Relaxed structures: Al0.6875Ga0.3125As/In0.75Ga0.25As0.125P0.875 on GaAs(001)

Each layer is strained to the substrate's lattice, and an alloy is one quasirandom cell.

Bulk In0.75Ga0.25As0.125P0.875, strained in its (001) plane (2 As, 4 Ga, 12 In and 14 P atoms), relaxed in r2SCAN+rVV10:
32
Lattice="7.9917 0 0 0 7.9917 0 0 0 11.8977" pbc="T T T"
In 4.104 4.019 0.733
In 7.886 4.021 0.722
In 4.055 7.967 0.774
In 7.925 7.959 0.763
As 1.995 4.016 2.186
P 1.999 7.967 2.214
P 6 4.002 2.408
P 5.982 7.979 2.427
In 1.978 1.972 3.743
Ga 6.011 2.008 3.725
In 2.024 6.014 3.784
Ga 5.981 5.976 3.757
P 7.891 5.999 5.127
P 7.877 1.992 5.152
As 4.106 2.088 5.249
P 4.106 5.905 5.219
In 7.945 4.014 6.665
Ga 4.055 4.06 6.705
In 4.049 7.935 6.714
In 7.926 7.974 6.672
P 2.093 4.008 8.041
P 1.98 -0.001 8.138
P 5.911 4.104 8.187
P 6.001 7.89 8.28
In 2.016 2.026 9.632
In 5.977 2.017 9.629
In 2.007 5.974 9.644
Ga 5.982 5.984 9.641
P 7.873 5.987 11.048
P 7.977 1.996 11.143
P 4.112 6.002 11.072
P 4.011 1.989 11.169

A superlattice of the two layers (18 Al, 28 As, 12 Ga, 18 In and 20 P atoms), relaxed in r2SCAN:
96
Lattice="7.9917 0 0 0 7.9917 0 0 0 34.8597" pbc="T T T"
Al 7.944 0.002 0.698
Al 4.031 4.041 0.72
Al 7.95 3.994 0.686
Ga 4.044 7.961 0.741
As 1.987 4.003 2.077
As 1.986 7.985 2.085
As 6.001 4 2.161
As 6.009 7.989 2.186
Al 1.999 2.002 3.506
Al 1.989 5.991 3.519
Al 5.994 2.006 3.566
Al 6.002 5.987 3.573
As 3.982 5.995 4.95
As 0.016 1.998 4.955
As 3.981 1.996 4.951
As 0.013 5.995 4.968
Al 0.008 0.002 6.377
Al 0.009 3.995 6.372
Ga 3.989 3.997 6.372
Al 3.988 7.99 6.372
As 2 0.003 7.79
As 5.992 0.001 7.779
As 1.998 3.992 7.791
As 5.995 3.995 7.78
Al 2 1.996 9.201
Ga 5.99 1.998 9.203
Ga 2 5.993 9.199
Ga 5.991 5.995 9.2
As 0.006 2.002 10.612
As 3.99 2.004 10.617
As 0.003 5.99 10.615
As 3.992 5.987 10.618
Al 0.008 0.001 12.016
Ga 3.989 0 12.022
Al 0.004 3.994 12.031
Al 3.993 3.993 12.041
As 5.997 3.995 13.44
As 5.999 7.99 13.411
As 1.995 0 13.457
As 1.995 3.993 13.467
Al 5.996 1.982 14.835
Al 5.992 6.008 14.833
Al 1.996 1.992 14.89
Al 2 5.997 14.885
As 4.026 1.977 16.245
As 4.024 6.01 16.25
As 7.963 6.02 16.246
As 7.962 1.967 16.26
In 4.043 0.001 17.926
In 4.094 3.99 17.866
In 7.895 4.001 17.86
In 7.939 7.981 17.953
As 1.996 3.991 19.335
P 2.01 7.988 19.391
P 5.998 3.997 19.536
P 5.974 7.983 19.576
In 1.981 1.977 20.925
Ga 6.011 2.011 20.874
In 2.027 6.005 20.921
Ga 5.979 5.971 20.898
P 7.869 1.993 22.31
P 7.891 5.996 22.266
As 4.115 2.091 22.408
P 4.106 5.902 22.362
In 7.944 4.017 23.816
In 7.924 7.969 23.821
Ga 4.057 4.064 23.855
In 4.047 7.933 23.859
P 2.095 4.01 25.188
P 5.91 4.105 25.334
P 1.981 7.99 25.287
P 5.997 7.887 25.429
In 2.021 2.029 26.781
In 5.975 2.018 26.774
In 2.01 5.972 26.793
Ga 5.979 5.981 26.787
P 4.114 5.998 28.226
P 7.872 5.976 28.184
P 4.015 1.993 28.327
P 7.977 2.007 28.284
In 4.105 4.022 29.798
In 7.883 4.025 29.775
In 4.06 7.965 29.823
In 7.926 7.956 29.772
As 1.989 4.032 31.248
P 1.98 7.952 31.23
P 6.005 4.008 31.478
P 6.013 7.977 31.453
In 1.949 1.951 32.752
Ga 6.039 1.989 32.762
In 1.996 6.037 32.845
Ga 6.001 6.001 32.816
As 4.085 1.992 34.227
P 7.891 1.99 34.239
P 4.103 6.008 34.251
P 7.885 6.001 34.259
